Relaxed structures: Ccce AuSn4(010) on P213 RuSi(100)

1 cell of AuSn4(010) on 2 of RuSi(100), with [100] along [011]; the film is strained by +2.0% and +1.8% in the plane and −2.1% along its normal. The learned potential PET-MAD placed the film on the substrate, for up to three pairs of terminations. DFT then relaxed up to 6 Å on each side of the interface, with the rest of the substrate held and the rest of the film rigid, and the same atoms of each slab alone.

The interface (4 Au, 40 Ru, 40 Si and 16 Sn atoms), relaxed in r2SCAN+rVV10:
100
Lattice="4.7012 4.7012 0 -4.7012 4.7012 0 0 0 46.08" pbc="T T F"
Ru 0.489 2.013 6.504
Si -1.817 2.802 6.536
Ru 0.489 6.714 6.504
Si -1.817 7.503 6.536
Si -4.279 4.338 7.232
Si 0.423 4.338 7.232
Ru -1.85 5.182 7.387
Ru 2.851 5.182 7.387
Si -0.424 1.938 8.726
Ru -2.861 2.915 8.719
Ru 1.84 2.915 8.719
Si -0.424 6.639 8.726
Si -2.748 5.135 9.6
Si 1.954 5.135 9.6
Ru -0.55 4.15 9.738
Ru -0.55 8.851 9.738
Ru 0.548 1.786 10.958
Ru 0.548 6.488 10.958
Si -1.935 2.766 11.111
Si 2.766 2.766 11.111
Si -4.288 4.288 11.93
Si 0.413 4.288 11.93
Ru -1.786 5.266 12.082
Ru 2.915 5.266 12.082
Ru -2.915 2.915 13.303
Ru 1.786 2.915 13.303
Si -0.413 1.938 13.455
Si -0.413 6.639 13.455
Si -2.763 5.114 14.281
Si 1.938 5.114 14.281
Ru -0.565 4.136 14.433
Ru 4.136 4.136 14.433
Ru 0.565 1.786 15.654
Ru 0.565 6.487 15.654
Si -1.938 2.763 15.806
Si 2.763 2.763 15.806
Si -4.288 4.288 16.631
Si 0.413 4.288 16.631
Ru -1.786 5.266 16.783
Ru 2.915 5.266 16.783
Ru -2.915 2.915 18.005
Ru 1.786 2.915 18.005
Si -0.413 1.938 18.157
Si -0.413 6.639 18.157
Si -2.763 5.114 18.982
Si 1.938 5.114 18.982
Ru -0.565 4.136 19.134
Ru 4.136 4.136 19.134
Ru 0.565 1.786 20.355
Ru 0.565 6.487 20.355
Si -1.938 2.763 20.507
Si 2.763 2.763 20.507
Si -4.288 4.288 21.333
Si 0.413 4.288 21.333
Ru -1.786 5.266 21.485
Ru 2.915 5.266 21.485
Ru -2.915 2.915 22.706
Ru 1.786 2.915 22.706
Si -0.413 1.938 22.858
Si -0.413 6.639 22.858
Si -2.766 5.118 23.684
Si 1.936 5.109 23.687
Ru -0.559 4.137 23.821
Ru -0.563 8.829 23.821
Ru 0.541 1.786 25.047
Ru 0.569 6.486 25.045
Si -1.921 2.753 25.189
Si 2.73 2.798 25.211
Si 0.417 8.955 26.022
Si 0.395 4.279 26.065
Ru 2.903 5.245 26.133
Ru -1.801 5.282 26.103
Ru 1.755 2.862 27.421
Ru 1.827 7.52 27.395
Si -0.377 6.604 27.525
Si -0.48 1.947 27.649
Si -3.023 5.212 28.113
Si 1.788 5.169 28.326
Ru 4.168 4.2 28.485
Ru -0.646 4.324 28.586
Sn -1.599 6.753 30.06
Sn -2.947 3.463 30.184
Sn 0.32 2.883 30.681
Au 0.826 5.601 30.804
Sn 3.515 5.096 30.901
Sn -2.392 4.214 33.23
Sn 0.679 5.797 33.52
Sn 4.033 4.226 33.616
Sn 0.672 2.783 33.659
Au -1.674 1.87 34.99
Au -1.675 6.571 34.996
Sn 0.679 1.063 36.499
Sn -0.847 4.221 36.47
Sn 2.203 4.225 36.468
Sn 0.678 7.392 36.49
Sn 0.684 2.167 39.307
Sn 2.718 4.229 39.35
Sn 0.661 6.268 39.289
Sn -1.376 4.202 39.35
Au -4.03 4.217 39.635

The strained slab of Ccce AuSn4(010) alone (4 Au and 16 Sn atoms), relaxed in r2SCAN+rVV10:
20
Lattice="4.7012 4.7012 0 -4.7012 4.7012 0 0 0 22.4" pbc="T T F"
Au 0.713 4.143 6.551
Sn -1.931 4.141 6.843
Sn 3.358 4.144 6.84
Sn 0.715 1.493 6.94
Sn 0.712 6.793 6.943
Sn 0.716 2.595 9.742
Sn -2.458 4.15 9.722
Sn 3.889 4.149 9.719
Sn 0.714 5.7 9.745
Au -1.634 1.799 11.206
Au -1.635 6.5 11.212
Sn 0.719 0.992 12.715
Sn -0.807 4.15 12.686
Sn 2.243 4.154 12.684
Sn 0.718 7.321 12.706
Sn 0.724 2.096 15.523
Sn 0.701 6.197 15.505
Sn -1.336 4.131 15.566
Sn 2.758 4.157 15.566
Au -3.99 4.146 15.851
